Relaxed structures from a DFT study of SiMe3F adsorbed on bare anatase TiO2(101)

They can include metastable forms and reference structures, such as a clean host or a free molecule. Learned potentials proposed many of the starting structures, and made any amorphous part.

A slab (C3FH9O96SiTi48), relaxed in r2SCAN+rVV10 with the first 36 atoms held:
158
Lattice="11.3252 0 0 0 10.2475 0 0 0 34" pbc="T T F"
O 3.773 1.525 5
O 7.548 1.525 5
O 11.323 1.525 5
O 1.885 6.649 5
O 5.661 6.649 5
O 9.436 6.649 5
O 1.886 3.627 5.66
O 5.661 3.627 5.66
O 9.436 3.627 5.66
O 3.773 8.751 5.66
O 7.548 8.751 5.66
O 11.323 8.751 5.66
Ti 3.774 3.12 5.878
Ti 7.549 3.12 5.878
Ti 11.324 3.12 5.878
Ti 1.886 8.243 5.878
Ti 5.661 8.243 5.878
Ti 9.436 8.243 5.878
Ti 3.773 0.345 6.408
Ti 7.548 0.345 6.408
Ti 11.323 0.345 6.408
O 3.773 5.083 6.402
O 7.548 5.083 6.402
O 11.323 5.083 6.402
Ti 1.885 5.469 6.408
Ti 5.66 5.469 6.408
Ti 9.435 5.469 6.408
O 1.886 10.207 6.402
O 5.661 10.207 6.402
O 9.436 10.207 6.402
O 3.773 2.171 7.378
O 7.549 2.171 7.378
O 11.324 2.171 7.378
O 1.886 7.295 7.378
O 5.661 7.295 7.378
O 9.436 7.295 7.378
O 7.548 10.166 8.447
O 1.887 5.033 8.467
O 5.658 5.039 8.451
O 9.439 5.039 8.451
O 3.773 10.168 8.45
O 11.323 10.167 8.453
Ti 0 1.669 9.32
Ti 3.774 1.673 9.319
Ti 7.549 1.673 9.319
Ti 1.884 6.775 9.312
Ti 5.659 6.795 9.321
Ti 9.436 6.795 9.32
O 1.886 2.073 9.374
O 5.661 2.073 9.369
O 9.438 2.072 9.37
O 0 7.19 9.373
O 3.769 7.189 9.373
O 7.548 7.193 9.368
O 7.549 3.566 9.949
O 1.885 8.689 9.932
O 5.658 8.689 9.935
O 9.437 8.689 9.937
O 0.001 3.564 9.954
O 3.773 3.564 9.958
Ti 1.886 3.935 10.035
Ti 5.661 3.954 9.994
Ti 9.438 3.951 9.992
Ti 0.004 9.072 9.993
Ti 3.766 9.072 9.987
Ti 7.548 9.074 9.983
O 0.011 0.615 10.847
O 3.764 0.617 10.845
O 7.548 0.611 10.837
O 5.661 5.735 10.842
O 9.433 5.735 10.842
O 1.88 5.729 10.855
O 3.765 8.664 11.946
O 7.549 8.66 11.948
O 1.886 3.518 12.018
O 5.654 3.535 11.965
O 9.453 3.532 11.959
O 0.002 8.66 11.955
Ti 0 0.2 12.808
Ti 3.778 0.205 12.802
Ti 7.55 0.199 12.801
Ti 1.88 5.293 12.788
Ti 5.657 5.32 12.814
Ti 9.432 5.322 12.807
O 1.888 0.592 12.899
O 5.66 0.59 12.854
O 9.441 0.588 12.851
O -0.001 5.696 12.867
O 3.765 5.701 12.853
O 7.545 5.698 12.861
O 7.55 2.082 13.409
O 1.881 7.201 13.429
O 5.659 7.202 13.409
O 9.433 7.199 13.417
O 0.002 2.066 13.493
O 3.776 2.067 13.486
Ti 5.664 2.481 13.492
Ti 9.436 2.476 13.483
Ti 0.003 7.593 13.48
Ti 3.761 7.592 13.461
Ti 7.545 7.602 13.472
Ti 1.889 2.435 13.627
O 9.426 4.236 14.346
O 3.779 9.352 14.33
O 7.548 9.357 14.334
O 11.321 9.353 14.337
O 5.637 4.244 14.357
O 1.889 4.261 14.391
O 5.729 2.006 15.429
O 9.386 1.995 15.425
O 3.796 7.117 15.399
O 7.544 7.108 15.422
O 11.299 7.119 15.427
O 1.905 2.056 15.579
Ti 1.865 3.844 16.302
Ti 3.803 8.973 16.341
O 9.426 9.332 16.347
Ti 5.65 3.821 16.402
Ti 9.429 3.834 16.373
O 3.758 4.194 16.446
O 7.541 4.215 16.39
O 11.309 4.243 16.361
Ti 7.555 8.929 16.384
Ti 11.299 8.963 16.36
O 5.679 9.323 16.357
O 1.883 9.399 16.362
Ti 5.688 1.045 16.921
Ti 9.418 1.051 16.925
Ti 3.77 6.191 16.908
Ti 7.541 6.163 16.925
Ti 11.319 6.191 16.947
O 3.828 0.57 17.04
O 11.278 0.547 17.119
O 1.889 5.708 17.075
O 7.557 0.515 17.185
Ti 1.883 0.898 17.2
O 5.655 5.666 17.153
O 9.423 5.669 17.155
O 5.662 2.641 17.808
O 9.449 2.661 17.793
O 3.767 7.796 17.762
O 7.552 7.766 17.798
O 11.323 7.809 17.786
O 1.692 2.784 17.968
F 2.03 0.36 18.903
H 10.935 4.843 19.092
H 1.16 5.729 19.375
Si 1.405 3.208 19.587
C 0.547 4.875 19.663
H 3.755 3.951 19.838
H 10.597 2.038 19.924
C 0.235 2.045 20.44
H 3.543 2.291 20.382
C 3.083 3.281 20.381
H 0.605 1.026 20.52
H 0.235 5.05 20.697
H 0.056 2.432 21.448
H 3.019 3.631 21.414
